Relaxed structures: MgIn2SnAs4

Hydrostatic pressure was applied to MgIn2SnAs4. The atoms and the lattice relaxed at each pressure.

MgIn2SnAs4 (I-42m), relaxed in PBEsol+D3(BJ) (GPAW):
{"group": "I-42m", "cell": {"a": 6.014, "c": 11.898}, "sites": [["As", "8i", 0.2486, 0.2486, 0.8768], ["In", "4d", 0, 0.5, 0.25], ["Mg", "2a", 0, 0, 0], ["Sn", "2b", 0, 0, 0.5]]}

MgIn2SnAs4 (I-42m), relaxed in SCAN+rVV10 (VASP):
{"group": "I-42m", "cell": {"a": 6.068, "c": 12.043}, "sites": [["As", "8i", 0.2486, 0.2486, 0.8766], ["In", "4d", 0, 0.5, 0.25], ["Mg", "2a", 0, 0, 0], ["Sn", "2b", 0, 0, 0.5]]}

MgIn2SnAs4 (I-42m), relaxed in PBE0+SOC (our DFT code):
{"group": "I-42m", "cell": {"a": 6.094, "c": 12.053}, "sites": [["As", "8i", 0.2497, 0.2497, 0.3769], ["In", "4d", 0, 0.5, 0.25], ["Mg", "2a", 0, 0, 0], ["Sn", "2b", 0, 0, 0.5]]}

MgIn2SnAs4 (I-42m), relaxed in LDA (SIESTA):
{"group": "I-42m", "cell": {"a": 6.058, "c": 12.004}, "sites": [["As", "8i", 0.2485, 0.2485, 0.8764], ["In", "4d", 0, 0.5, 0.25], ["Mg", "2a", 0, 0, 0], ["Sn", "2b", 0, 0, 0.5]]}

MgIn2SnAs4 (I-42m), at 0.5 GPa, relaxed in HSE06 (our DFT code):
{"group": "I-42m", "cell": {"a": 6.083, "c": 12.031}, "sites": [["As", "8i", 0.25, 0.25, 0.877], ["In", "4d", 0, 0.5, 0.25], ["Mg", "2a", 0, 0, 0], ["Sn", "2b", 0, 0, 0.5]]}

MgIn2SnAs4 (I-42m), at 0.5 GPa, relaxed in PBEsol (our DFT code):
{"group": "I-42m", "cell": {"a": 6.065, "c": 12.001}, "sites": [["As", "8i", 0.2491, 0.2491, 0.8768], ["In", "4d", 0, 0.5, 0.25], ["Mg", "2a", 0, 0, 0], ["Sn", "2b", 0, 0, 0.5]]}

MgIn2SnAs4 (I-42m), at 0.5 GPa, relaxed in r2SCAN (our DFT code):
{"group": "I-42m", "cell": {"a": 6.081, "c": 12.036}, "sites": [["As", "8i", 0.2493, 0.2493, 0.8771], ["In", "4d", 0, 0.5, 0.25], ["Mg", "2a", 0, 0, 0], ["Sn", "2b", 0, 0, 0.5]]}

MgIn2SnAs4 (I-42m), at 0.5 GPa, relaxed in PBEsol+D3(BJ) (GPAW):
{"group": "I-42m", "cell": {"a": 5.998, "c": 11.864}, "sites": [["As", "8i", 0.2484, 0.2484, 0.8768], ["In", "4d", 0, 0.5, 0.25], ["Mg", "2a", 0, 0, 0], ["Sn", "2b", 0, 0, 0.5]]}

MgIn2SnAs4 (I-42m), at 0.5 GPa, relaxed in SCAN+rVV10 (VASP):
{"group": "I-42m", "cell": {"a": 6.049, "c": 12.01}, "sites": [["As", "8i", 0.2484, 0.2484, 0.8767], ["In", "4d", 0, 0.5, 0.25], ["Mg", "2a", 0, 0, 0], ["Sn", "2b", 0, 0, 0.5]]}

MgIn2SnAs4 (I-42m), at 0.5 GPa, relaxed in PBE0+SOC (our DFT code):
{"group": "I-42m", "cell": {"a": 6.077, "c": 12.018}, "sites": [["As", "8i", 0.2499, 0.2499, 0.3769], ["In", "4d", 0, 0.5, 0.25], ["Mg", "2a", 0, 0, 0], ["Sn", "2b", 0, 0, 0.5]]}

MgIn2SnAs4 (I-42m), at 1 GPa, relaxed in HSE06 (our DFT code):
{"group": "I-42m", "cell": {"a": 6.066, "c": 11.996}, "sites": [["As", "8i", 0.2498, 0.2498, 0.8771], ["In", "4d", 0, 0.5, 0.25], ["Mg", "2a", 0, 0, 0], ["Sn", "2b", 0, 0, 0.5]]}

MgIn2SnAs4 (I-42m), at 1 GPa, relaxed in PBEsol (our DFT code):
{"group": "I-42m", "cell": {"a": 6.047, "c": 11.965}, "sites": [["As", "8i", 0.2488, 0.2488, 0.8768], ["In", "4d", 0, 0.5, 0.25], ["Mg", "2a", 0, 0, 0], ["Sn", "2b", 0, 0, 0.5]]}

MgIn2SnAs4 (I-42m), at 1 GPa, relaxed in r2SCAN (our DFT code):
{"group": "I-42m", "cell": {"a": 6.064, "c": 12.002}, "sites": [["As", "8i", 0.2492, 0.2492, 0.8772], ["In", "4d", 0, 0.5, 0.25], ["Mg", "2a", 0, 0, 0], ["Sn", "2b", 0, 0, 0.5]]}

MgIn2SnAs4 (I-42m), at 1 GPa, relaxed in PBEsol+D3(BJ) (GPAW):
{"group": "I-42m", "cell": {"a": 5.982, "c": 11.831}, "sites": [["As", "8i", 0.2482, 0.2482, 0.8769], ["In", "4d", 0, 0.5, 0.25], ["Mg", "2a", 0, 0, 0], ["Sn", "2b", 0, 0, 0.5]]}

MgIn2SnAs4 (I-42m), at 1 GPa, relaxed in SCAN+rVV10 (VASP):
{"group": "I-42m", "cell": {"a": 6.032, "c": 11.979}, "sites": [["As", "8i", 0.2482, 0.2482, 0.8767], ["In", "4d", 0, 0.5, 0.25], ["Mg", "2a", 0, 0, 0], ["Sn", "2b", 0, 0, 0.5]]}

MgIn2SnAs4 (I-42m), at 1 GPa, relaxed in PBE0+SOC (our DFT code):
{"group": "I-42m", "cell": {"a": 6.06, "c": 11.984}, "sites": [["As", "8i", 0.2499, 0.2499, 0.877], ["In", "4d", 0, 0.5, 0.25], ["Mg", "2a", 0, 0, 0], ["Sn", "2b", 0, 0, 0.5]]}

MgIn2SnAs4 (I-42m), at 2 GPa, relaxed in HSE06 (our DFT code):
{"group": "I-42m", "cell": {"a": 6.034, "c": 11.931}, "sites": [["As", "8i", 0.2494, 0.2494, 0.8772], ["In", "4d", 0, 0.5, 0.25], ["Mg", "2a", 0, 0, 0], ["Sn", "2b", 0, 0, 0.5]]}

MgIn2SnAs4 (I-42m), at 2 GPa, relaxed in PBEsol (our DFT code):
{"group": "I-42m", "cell": {"a": 6.014, "c": 11.897}, "sites": [["As", "8i", 0.2485, 0.2485, 0.8769], ["In", "4d", 0, 0.5, 0.25], ["Mg", "2a", 0, 0, 0], ["Sn", "2b", 0, 0, 0.5]]}

MgIn2SnAs4 (I-42m), at 2 GPa, relaxed in r2SCAN (our DFT code):
{"group": "I-42m", "cell": {"a": 6.032, "c": 11.936}, "sites": [["As", "8i", 0.2488, 0.2488, 0.8772], ["In", "4d", 0, 0.5, 0.25], ["Mg", "2a", 0, 0, 0], ["Sn", "2b", 0, 0, 0.5]]}

MgIn2SnAs4 (I-42m), at 2 GPa, relaxed in PBEsol+D3(BJ) (GPAW):
{"group": "I-42m", "cell": {"a": 5.952, "c": 11.768}, "sites": [["As", "8i", 0.2479, 0.2479, 0.877], ["In", "4d", 0, 0.5, 0.25], ["Mg", "2a", 0, 0, 0], ["Sn", "2b", 0, 0, 0.5]]}

MgIn2SnAs4 (I-42m), at 2 GPa, relaxed in SCAN+rVV10 (VASP):
{"group": "I-42m", "cell": {"a": 6.0, "c": 11.918}, "sites": [["As", "8i", 0.2479, 0.2479, 0.8768], ["In", "4d", 0, 0.5, 0.25], ["Mg", "2a", 0, 0, 0], ["Sn", "2b", 0, 0, 0.5]]}

MgIn2SnAs4 (I-42m), at 2 GPa, relaxed in PBE0+SOC (our DFT code):
{"group": "I-42m", "cell": {"a": 6.029, "c": 11.92}, "sites": [["As", "8i", 0.2495, 0.2495, 0.8771], ["In", "4d", 0, 0.5, 0.25], ["Mg", "2a", 0, 0, 0], ["Sn", "2b", 0, 0, 0.5]]}

MgIn2SnAs4 (I-42m), at 2 GPa, relaxed in LDA (SIESTA):
{"group": "I-42m", "cell": {"a": 5.993, "c": 11.871}, "sites": [["As", "8i", 0.2478, 0.2478, 0.8766], ["In", "4d", 0, 0.5, 0.25], ["Mg", "2a", 0, 0, 0], ["Sn", "2b", 0, 0, 0.5]]}
